Relaxed structures from a DFT study of the asymmetric 51.7° grain boundary (6 -8 5)/(2 0 -1) (Σ25) in L12 Al3Sc

They can include metastable forms and reference structures, such as a clean host or a free molecule. Learned potentials proposed many of the starting structures, and made any amorphous part.

A form of the boundary (264 Al and 88 Sc atoms), relaxed in r2SCAN:
352
Lattice="12.2598 0 -0.0059 -1.3622 15.2299 0.0127 -0.1704 -6.4656 32.9017" pbc="T T T"
Al 6.13 0 0
Al 6.802 2.805 0.19
Al 6.135 10.413 0.172
Sc 6.812 13.215 0.34
Al 7.483 5.609 0.367
Al 8.85 0.788 0.542
Al 8.169 8.407 0.537
Sc 9.528 3.593 0.729
Al 8.851 11.21 0.71
Al 10.212 6.402 0.908
Al 9.531 14.019 0.899
Al 11.576 1.576 1.096
Sc 10.9 9.199 1.094
Al 0.008 4.388 1.284
Al -0.677 12.003 1.264
Al 0.692 7.191 1.468
Sc 0.008 14.807 1.47
Al 1.373 9.979 1.634
Al 2.055 2.373 1.679
Al 2.054 12.786 1.831
Sc 2.729 5.183 1.865
Al 4.084 0.363 2.033
Al 3.417 7.978 2.035
Al 4.76 3.17 2.247
Sc 4.097 10.765 2.201
Al 5.444 5.972 2.427
Al 4.783 13.579 2.398
Sc 6.802 1.139 2.557
Al 6.121 8.762 2.581
Al 6.816 11.574 2.727
Al 7.47 3.954 2.754
Sc 8.167 6.765 2.924
Al 7.482 14.379 2.913
Al 9.528 1.93 3.083
Al 8.843 9.568 3.073
Al 10.206 4.744 3.254
Sc 9.531 12.377 3.259
Al 11.579 -0.053 3.466
Al 10.901 7.57 3.468
Al -0.681 10.348 3.623
Sc -0.012 2.738 3.652
Al 0.008 13.17 3.815
Al 0.713 5.553 3.868
Al 2.057 0.742 4.087
Sc 1.36 8.378 4.054
Al 2.059 11.142 4.168
Al 2.72 3.531 4.278
Al 3.403 6.38 4.45
Sc 2.736 13.938 4.413
Al 4.715 1.52 4.591
Al 4.085 9.151 4.67
Al 4.81 11.936 4.742
Sc 5.46 4.334 4.883
Al 6.784 -0.45 5.023
Al 6.138 7.141 5.012
Al 7.496 2.308 5.083
Sc 6.822 9.914 5.137
Al 8.155 5.155 5.284
Al 7.463 12.767 5.284
Sc 9.518 0.309 5.493
Al 8.879 7.889 5.459
Al 10.166 3.117 5.601
Al 9.543 10.726 5.585
Sc 10.858 5.881 5.745
Al 10.2 13.525 5.795
Al -0.022 1.134 6.048
Al -0.719 8.705 6.129
Sc 0.003 11.481 6.088
Al 0.624 3.916 6.218
Al 1.338 6.691 6.418
Al 2.092 -0.986 6.475
Al 2.825 12.165 6.638
Al 3.357 4.799 6.718
Sc 2.691 1.876 6.853
Al 5.618 2.324 7.025
Sc 4.161 7.528 7.097
Al 4.767 -0.213 7.234
Al 1.802 9.376 7.171
Al 4.869 10.235 7.264
Sc 5.467 13.077 7.366
Sc 8.105 3.567 7.552
Al 6.283 5.706 7.573
Al 7.517 11.186 7.563
Al 9.224 9.197 7.746
Al 8.89 6.326 7.935
Al 9.469 -1.362 7.976
Al 10.092 1.605 7.957
Al 10.804 4.304 8.112
Al 10.054 11.927 8.09
Sc -0.078 -0.56 8.253
Al -0.763 7.029 8.301
Al 1.093 11.948 8.539
Al 1.858 4.102 8.602
Al 6.672 8.501 8.678
Sc 7.423 0.732 8.912
Al 0.17 2.185 9.04
Sc 4.673 3.842 9.14
Al 2.662 -0.64 9.188
Sc 1.985 6.912 9.236
Sc -0.643 9.813 9.167
Al 3.835 11.562 9.24
Al 5.343 -1.09 9.889
Al 6.544 11.147 9.946
Al 2.673 1.957 10.047
Al 4.669 6.556 9.965
Al 9.524 7.975 10.029
Al 1.965 9.632 10.106
Al 10.133 0.216 10.206
Al 7.27 3.313 10.181
Al -0.044 5.049 10.177
Al -0.814 12.658 10.258
Al 8.049 -1.465 10.746
Sc 10.086 3.115 10.74
Sc 7.425 6.144 10.659
Al 9.399 10.835 10.794
Al 5.34 1.601 10.939
Sc 4.642 9.243 10.878
Al -0.07 7.742 11.016
Sc 0.63 0.151 11.139
Al 2.692 4.755 11.055
Sc 1.932 12.354 11.13
Al 7.385 8.948 11.684
Al 8.068 1.278 11.819
Al 0.597 2.901 11.849
Al 10.119 5.877 11.835
Al 10.792 -1.733 11.884
Al 3.334 -0.156 11.924
Al 5.377 4.395 11.853
Al 2.658 7.465 11.912
Al -0.104 10.485 11.918
Al 4.662 12.009 11.868
Al 8.098 4.076 12.709
Al 5.39 7.123 12.694
Sc 10.109 8.66 12.75
Sc 7.385 11.687 12.713
Sc 6.023 -0.5 12.788
Al 10.791 1.07 12.789
Sc 3.312 2.57 12.818
Sc 0.612 5.623 12.847
Al 2.649 10.183 12.834
Al 1.26 -1.991 12.89
Al 8.071 6.815 13.605
Al 5.367 9.859 13.648
Al 8.758 -0.794 13.655
Al 6.05 2.257 13.666
Al 10.793 3.778 13.662
Al 3.329 5.312 13.744
Al 0.589 8.361 13.736
Al 10.109 11.399 13.686
Al 4.007 -2.294 13.775
Al 1.283 0.759 13.786
Al 6.72 -2.615 14.602
Sc 11.478 -1.073 14.649
Sc 8.756 1.945 14.601
Al 1.267 3.483 14.65
Sc 6.043 5.002 14.596
Al 10.785 6.514 14.587
Sc 3.331 8.045 14.634
Al 8.068 9.561 14.55
Al 4.005 0.449 14.67
Sc 0.584 11.103 14.654
Al 9.439 -2.924 15.499
Al 6.716 0.128 15.532
Al 8.763 4.694 15.492
Al 6.046 7.736 15.498
Al 10.796 9.263 15.514
Al 1.954 -1.383 15.596
Al 11.483 1.664 15.554
Al 4 3.181 15.561
Al 1.274 6.224 15.562
Al 3.317 10.791 15.551
Al 12.167 -3.22 16.447
Al 9.432 -0.176 16.439
Al 6.709 2.87 16.437
Sc 11.486 4.395 16.447
Sc 8.755 7.427 16.399
Sc 6.032 10.478 16.411
Sc 4.679 -1.687 16.496
Sc 1.956 1.363 16.508
Al 4.002 5.921 16.469
Al 1.279 8.966 16.467
Al 9.437 2.567 17.345
Al 6.711 5.61 17.345
Al 8.757 10.173 17.311
Al 7.394 -2.001 17.356
Al -0.085 -0.473 17.393
Al 4.665 1.055 17.409
Al 1.948 4.097 17.414
Al -0.772 7.126 17.353
Al 3.996 8.663 17.375
Al 1.273 11.715 17.407
Al 6.706 8.341 18.237
Sc 10.127 -2.312 18.252
Sc 7.381 0.745 18.272
Al -0.074 2.276 18.32
Sc 4.669 3.788 18.311
Al 9.445 5.308 18.257
Sc 1.955 6.845 18.305
Sc -0.767 9.863 18.257
Al 3.992 11.405 18.305
Al 2.643 -0.77 18.357
Al 9.428 8.032 19.121
Al 6.704 11.084 19.131
Al 0.602 -2.609 19.22
Al 10.122 0.429 19.17
Al 7.382 3.478 19.163
Al -0.082 5.012 19.245
Al 4.661 6.533 19.241
Al 5.344 -1.068 19.259
Al 2.64 1.975 19.302
Al 1.953 9.584 19.252
Al 9.451 10.781 20.017
Al 8.062 -1.393 20.073
Sc 10.099 3.167 20.059
Sc 7.4 6.22 20.089
Al -0.08 7.72 20.118
Sc 4.688 9.29 20.119
Sc 3.326 -2.897 20.194
Sc 0.602 0.131 20.157
Al 5.321 1.667 20.213
Al 2.614 4.714 20.198
Al 6.049 -3.218 21.039
Al 10.815 -1.694 20.988
Al 8.053 1.325 20.994
Al 7.377 8.946 20.983
Al -0.081 10.523 21.023
Al 0.592 2.913 21.071
Al 5.335 4.395 21.053
Al 10.114 5.889 21.058
Al 2.643 7.512 21.088
Al 3.326 -0.158 21.223
Sc 8.779 -3.564 21.777
Sc 10.082 8.639 21.768
Al 10.781 1.049 21.89
Al 8.019 4.035 21.852
Sc 6.069 -0.453 22.028
Al 5.371 7.19 21.968
Al 1.312 -2.045 22.113
Sc 3.286 2.647 22.247
Sc 0.625 5.675 22.167
Al 2.662 10.255 22.161
Al 11.525 -3.868 22.648
Al 10.755 3.741 22.73
Al 3.442 5.477 22.726
Al 0.578 8.574 22.7
Al 8.747 -0.842 22.801
Al 1.187 0.815 22.878
Al 6.042 2.235 22.942
Al 8.038 6.834 22.86
Al 4.167 -2.357 22.961
Al 5.368 9.881 23.018
Al 6.876 -2.771 23.667
Sc 11.354 -1.023 23.74
Sc 8.726 1.879 23.671
Al 8.049 9.43 23.719
Sc 6.039 4.948 23.767
Al 10.542 6.605 23.866
Sc 3.288 8.059 23.995
Al 4.04 0.289 24.229
Al 8.853 4.688 24.305
Al 9.619 -3.157 24.368
Al 11.474 1.762 24.606
Sc 10.789 9.35 24.653
Al 0.657 -3.136 24.816
Al -0.093 4.486 24.795
Al 0.619 7.185 24.949
Al 1.242 10.152 24.931
Al 1.821 2.464 24.972
Al 1.487 -0.407 25.161
Al 3.194 -2.395 25.344
Al 4.429 3.084 25.334
Sc 2.607 5.223 25.354
Sc 5.244 -4.286 25.541
Al 5.842 -1.445 25.643
Al 8.909 -0.585 25.736
Al 5.944 9.004 25.673
Sc 6.55 1.263 25.809
Al 5.093 6.466 25.882
Sc 8.02 6.914 26.053
Al 7.354 3.991 26.189
Al 7.887 -3.375 26.268
Al 8.619 9.776 26.432
Al 9.373 2.1 26.488
Al 10.087 4.874 26.689
Sc 10.708 -2.691 26.818
Al 11.431 0.085 26.778
Al 10.733 7.656 26.859
Al 0.511 -4.735 27.111
Sc -0.147 2.909 27.161
Al 1.168 -1.935 27.322
Al 0.545 5.673 27.306
Al 1.832 0.901 27.448
Sc 1.193 8.481 27.414
Al 3.248 -3.977 27.623
Al 2.556 3.636 27.623
Sc 3.889 -1.123 27.77
Al 3.215 6.482 27.824
Al 4.573 1.649 27.895
Al 3.928 9.24 27.884
Sc 5.251 4.456 28.024
Al 5.901 -3.146 28.164
Al 6.626 -0.36 28.236
Al 5.996 7.27 28.315
Sc 7.976 -5.148 28.494
Al 7.308 2.411 28.457
Al 7.991 5.259 28.628
Al 8.652 -2.352 28.738
Al 8.654 8.048 28.82
Sc 9.351 0.412 28.852
Al 9.998 3.237 29.039
Al 10.704 -4.38 29.092
Al 11.392 -1.558 29.283
Sc 10.723 6.052 29.255
Al -0.19 1.221 29.439
Al -0.868 8.843 29.44
Sc 1.18 -3.587 29.647
Al 0.506 4.046 29.653
Al 1.869 -0.778 29.834
Al 1.183 6.861 29.823
Al 3.229 -5.589 29.994
Sc 2.544 2.025 29.983
Al 3.895 -2.784 30.18
Al 3.241 4.837 30.153
Al 4.59 0.028 30.325
Sc 3.909 7.651 30.35
Al 5.928 -4.789 30.509
Al 5.267 2.818 30.48
Sc 6.614 -1.974 30.706
Al 5.951 5.62 30.66
Al 7.294 0.812 30.872
Al 6.627 8.427 30.874
Sc 7.983 3.608 31.042
Al 8.658 -3.996 31.076
Al 8.656 6.417 31.228
Al 9.339 -1.189 31.273
Sc 10.703 -6.017 31.436
Al 10.019 1.6 31.439
Al 11.388 -3.213 31.643
Al 10.703 4.402 31.623
Sc -0.189 -0.408 31.813
Al -0.864 7.214 31.811
Al 1.18 -5.229 32.008
Al 0.499 2.388 31.999
Al 1.861 -2.419 32.197
Sc 1.183 5.198 32.178
Al 2.542 0.383 32.37
Al 1.861 8.002 32.365
Al 3.228 3.181 32.54
Sc 3.899 -4.425 32.567
Al 4.576 -1.623 32.735
Al 3.909 5.985 32.717
Sc 5.278 1.149 32.902

A form of the boundary (243 Al and 81 Sc atoms), relaxed in r2SCAN:
324
Lattice="12.2598 0 -0.0008 -1.3622 15.2299 -0.0091 0.2569 -5.812 30.5612" pbc="T T T"
Al 6.13 0 0
Sc 5.449 7.615 0
Al 6.802 2.815 0.222
Al 6.131 10.401 0.177
Al 7.477 5.606 0.424
Sc 6.809 13.202 0.39
Al 8.853 0.785 0.594
Al 8.158 8.398 0.607
Sc 9.517 3.588 0.809
Al 8.846 11.194 0.76
Al 10.198 6.387 0.945
Al 9.529 14.004 0.938
Al 11.572 1.59 1.12
Sc 10.875 9.191 1.107
Al -0.691 11.999 1.228
Al -0.003 4.39 1.277
Al 0.687 7.202 1.422
Sc -0.008 14.816 1.424
Al 2.043 2.4 1.603
Al 1.37 9.993 1.584
Al 2.064 12.797 1.747
Sc 2.73 5.208 1.819
Al 4.098 0.379 1.96
Al 3.418 7.984 2.003
Al 4.788 3.203 2.195
Sc 4.116 10.77 2.172
Al 4.786 13.579 2.356
Al 5.446 5.988 2.466
Sc 6.831 1.167 2.59
Al 6.136 8.749 2.618
Al 7.479 3.968 2.845
Al 6.83 11.547 2.778
Al 7.517 14.372 2.955
Sc 8.161 6.746 3.056
Al 9.524 1.949 3.22
Al 10.193 4.742 3.345
Al 8.858 9.552 3.273
Sc 9.561 12.352 3.319
Al 10.885 7.54 3.444
Al 11.558 -0.052 3.508
Al -0.694 10.337 3.593
Sc -0.022 2.762 3.662
Al 0.017 13.143 3.706
Al 0.69 5.56 3.807
Al 2.035 0.733 3.903
Sc 1.338 8.335 3.946
Al 2.738 3.565 4.12
Al 2.092 11.133 4.104
Sc 2.737 13.927 4.291
Al 4.796 1.56 4.492
Al 3.374 6.345 4.518
Al 4.072 9.094 4.598
Al 4.752 11.936 4.771
Al 6.837 -0.494 4.898
Sc 5.449 4.354 4.887
Al 6.105 7.131 5.139
Sc 6.719 9.918 5.208
Al 7.506 2.352 5.345
Al 7.536 12.687 5.273
Sc 9.491 0.271 5.589
Al 8.191 5.099 5.603
Al 8.838 7.928 5.74
Sc 10.992 5.949 5.756
Al -0.761 8.77 5.917
Al 10.293 13.516 5.914
Sc 0.089 11.538 5.96
Al -0.051 1.032 6.076
Al 0.764 4.017 6.107
Al 1.977 -0.921 6.171
Sc 2.699 1.906 6.297
Al 10.252 3.084 6.432
Al 1.99 9.51 6.386
Al 1.289 6.811 6.611
Al 4.842 -0.039 6.694
Sc 9.309 10.663 6.817
Al 3.314 4.708 6.95
Al 2.642 12.438 7.023
Al 5.278 2.689 7.244
Sc 3.983 7.605 7.217
Al 4.629 10.425 7.232
Sc 5.597 13.162 7.241
Al 6.002 5.584 7.544
Al 7.36 0.79 7.76
Al 6.879 8.501 7.785
Al 8.615 13.261 7.945
Al 9.488 5.604 7.993
Al 0.466 2.47 8.191
Al -0.496 10.087 8.204
Al 2.814 -0.071 8.395
Sc 7.691 3.56 8.633
Al 0.028 5.262 8.585
Sc 10.337 0.794 8.721
Al 9.769 8.275 8.675
Al 6.956 11.165 8.712
Sc -0.586 12.971 8.755
Al 3.021 2.523 9.016
Sc 2.256 10.102 8.984
Al 5.415 -0.739 9.143
Al 2.853 5.184 9.628
Al 0.223 7.975 9.636
Al 10.37 3.47 9.689
Al 7.528 6.465 9.668
Al 4.937 9.373 9.735
Al 9.629 11.077 9.708
Al 8.193 -1.108 9.762
Al 5.583 1.91 9.841
Al 2.121 12.745 9.905
Al 0.737 0.449 9.97
Al 5.538 4.69 10.501
Al 10.977 -1.372 10.625
Al 8.289 1.608 10.646
Sc 10.355 6.193 10.638
Al 2.913 7.748 10.572
Sc 7.648 9.202 10.663
Al 0.132 10.84 10.733
Sc 4.888 12.224 10.659
Sc 0.796 3.255 10.798
Sc 3.509 0.196 10.97
Al 8.287 4.355 11.529
Al 0.836 5.971 11.541
Al 5.583 7.375 11.518
Al 10.379 8.942 11.514
Al 1.433 -1.684 11.649
Al 10.974 1.364 11.601
Al 3.556 2.938 11.644
Al 2.876 10.495 11.645
Al 7.603 11.975 11.556
Al 6.249 -0.186 11.712
Sc 8.955 -0.5 12.514
Sc 6.264 2.568 12.548
Al 10.996 4.103 12.511
Sc 3.535 5.623 12.504
Al 8.312 7.107 12.474
Sc 0.831 8.67 12.503
Al 5.598 10.148 12.498
Sc 10.317 11.699 12.504
Al 4.22 -2.008 12.601
Al 1.435 1.073 12.604
Al 6.942 -2.33 13.449
Al 11.68 -0.777 13.448
Al 8.976 2.257 13.426
Al 6.26 5.298 13.389
Al 11.034 6.836 13.409
Al 3.549 8.344 13.404
Al 8.314 9.85 13.405
Al 1.494 3.818 13.477
Al 0.798 11.408 13.461
Al 4.222 0.771 13.553
Al 9.656 -2.619 14.342
Sc 8.974 4.991 14.335
Al 1.498 6.539 14.344
Sc 6.269 8.025 14.322
Al 11.028 9.561 14.33
Sc 2.158 -1.069 14.401
Al 6.947 0.44 14.393
Sc 11.687 1.972 14.376
Al 4.228 3.513 14.388
Sc 3.537 11.086 14.356
Al 9.001 7.731 15.222
Al 6.261 10.788 15.244
Al 4.892 -1.389 15.314
Al 9.652 0.134 15.288
Al 2.151 1.669 15.335
Al 6.942 3.17 15.291
Al 11.706 4.7 15.278
Al 4.211 6.229 15.267
Al 1.5 9.265 15.27
Al 11.025 12.315 15.269
Sc 7.616 -1.687 16.202
Al 0.124 -0.162 16.228
Sc 4.884 1.374 16.236
Al 9.654 2.86 16.214
Sc 2.179 4.408 16.223
Al 6.925 5.886 16.17
Sc -0.534 7.428 16.182
Al 4.206 8.96 16.165
Sc 8.994 10.469 16.157
Al 1.497 12.018 16.216
Al 6.931 8.628 17.004
Al 10.355 -2.008 17.096
Al 0.118 2.563 17.148
Al 9.659 5.581 17.08
Al 2.176 7.142 17.132
Al -0.528 10.176 17.11
Al 4.21 11.729 17.109
Al 2.839 -0.451 17.153
Al 7.603 1.056 17.154
Al 4.892 4.101 17.168
Al 0.156 5.296 18.047
Sc 4.888 6.831 18.009
Al 9.717 8.326 17.954
Sc 2.198 9.899 18.043
Al 6.932 11.407 17.957
Sc 0.836 -2.299 18.054
Al 5.555 -0.748 18.06
Sc 10.322 0.73 18.055
Al 2.84 2.292 18.084
Sc 7.618 3.776 18.053
Al 4.904 9.585 18.846
Al 8.276 -1.096 18.913
Al 7.597 6.461 18.914
Al 9.719 11.083 18.908
Al 3.549 -2.575 19.001
Al 0.774 0.457 19.044
Al 5.57 2.025 19.039
Al 10.316 3.428 19.017
Al 2.866 5.044 19.029
Al 0.179 8.036 18.957
Sc 7.643 9.203 19.588
Al 11.021 -1.44 19.825
Sc 10.357 6.145 19.76
Sc 6.265 -2.824 19.899
Sc 3.505 0.197 19.895
Sc 0.797 3.206 19.92
Al 2.864 7.791 19.912
Al 0.175 10.772 19.932
Al 8.24 1.651 19.985
Al 5.614 4.709 20.056
Al 10.416 8.951 20.588
Al 9.032 -3.346 20.652
Al 5.57 7.489 20.716
Al 1.524 -1.678 20.85
Al 6.215 0.026 20.823
Al 2.959 10.507 20.796
Al 10.929 1.424 20.922
Al 3.625 2.935 20.89
Al 8.299 4.216 20.93
Al 0.782 5.929 20.869
Al 5.738 10.138 21.414
Al 8.131 6.876 21.542
Sc 8.897 -0.703 21.574
Sc 11.738 -3.571 21.803
Al 4.197 -1.765 21.845
Sc 0.815 8.606 21.836
Al 1.384 1.125 21.883
Sc 3.461 5.839 21.925
Al 11.124 4.137 21.973
Al 8.339 9.47 22.162
Al 11.649 -0.688 22.353
Al 10.686 6.929 22.367
Al 2.537 -3.862 22.613
Al 1.665 3.795 22.564
Al 4.274 0.898 22.773
Al 3.792 8.609 22.798
Al 5.15 3.815 23.013
Sc 5.556 -3.763 23.316
Al 6.524 -1.026 23.326
Sc 7.169 1.795 23.341
Al 5.874 6.711 23.313
Al 8.511 -3.039 23.534
Al 7.839 4.692 23.608
Sc 1.843 -1.263 23.741
Al 9.863 2.588 23.947
Al 6.311 9.438 23.863
Al 0.901 6.316 24.126
Al 9.163 -0.111 24.171
Sc 8.454 7.493 24.261
Al 9.176 10.32 24.387
Al 10.388 5.382 24.451
Al 11.204 8.367 24.482
Al 0.86 -4.117 24.644
Sc 11.063 -2.139 24.598
Al 11.914 0.629 24.641
Al 2.314 1.471 24.818
Sc 0.161 3.45 24.802
Al 2.961 4.3 24.954
Sc 1.661 9.129 24.969
Al 3.647 7.047 25.213
Al 3.617 -3.288 25.285
Sc 4.433 -0.519 25.35
Al 5.047 2.268 25.419
Sc 5.704 5.046 25.671
Al 4.316 9.894 25.659
Al 6.401 -2.537 25.787
Al 7.08 0.305 25.96
Al 7.779 3.054 26.039
Al 6.357 7.839 26.066
Sc 8.416 -4.527 26.267
Al 8.414 5.835 26.438
Al 9.061 -1.734 26.454
Sc 9.814 1.064 26.612
Al 9.118 8.666 26.654
Al 10.463 3.84 26.75
Al 11.135 -3.744 26.852
Sc 11.174 6.638 26.896
Al 11.846 -0.937 26.964
Al -0.406 9.451 27.05
Al 0.268 1.859 27.113
Sc 1.592 -2.952 27.239
Al 0.96 4.658 27.213
Al 2.294 -0.153 27.285
Al 1.629 7.45 27.338
Sc 2.992 2.653 27.502
Al 3.635 -4.973 27.602
Al 3.674 5.431 27.712
Al 4.323 -2.148 27.78
Al 5.016 0.65 27.94
Sc 4.322 8.233 27.968
Al 5.707 3.411 28.092
Al 6.366 -4.18 28.201
Sc 7.036 -1.37 28.386
Al 6.365 6.196 28.363
Al 7.735 1.416 28.555
Al 7.054 9.02 28.598
Sc 8.422 4.191 28.738
Al 9.088 -3.397 28.81
Al 9.782 -0.594 28.974
Al 9.11 6.999 28.955
Sc 11.16 -5.417 29.134
Al 10.465 2.197 29.135
Al 11.843 -2.6 29.33
Al 11.155 5.01 29.281
Al -0.419 7.81 29.438
Sc 0.278 0.208 29.45
Al 1.623 -4.605 29.62
Al 0.955 3.012 29.613
Sc 1.635 5.812 29.749
Al 2.307 -1.795 29.797
Al 2.995 1.001 29.951
Al 2.3 8.614 29.964
Al 3.675 3.794 30.134
Sc 4.343 -3.803 30.168
Al 4.35 6.584 30.336
Al 5.021 -1.002 30.38
